Relaxed point defects in BaPd3 (R-3m)

Each is one defect in a periodic cell, named by the atoms that it adds and removes. Nearby atoms may have rearranged, and its site needn't be the most stable one. Unless it was free, the lattice is the bulk crystal's, which may come from another functional.

One interstitial H atom (Ba3HPd9), relaxed in r2SCAN with the lattice free:
13
Lattice="2.8059 4.86 0 2.8059 -4.8599 0 0 12.9599 -9.1727" pbc="T T T"
Pd 2.806 14.58 -9.159
Ba 2.806 8.1 -9.144
Pd 1.442 10.552 -6.945
Pd 4.17 10.552 -6.945
Pd 2.806 12.915 -6.945
H 2.806 4.86 -6.337
Ba 2.806 8.1 -5.32
Pd 2.806 1.62 -4.575
Ba 2.806 4.86 -3.71
Pd 2.806 0.001 -2.258
Pd 1.404 2.429 -2.258
Pd 4.208 2.429 -2.258
Pd 2.806 -1.62 -0.049
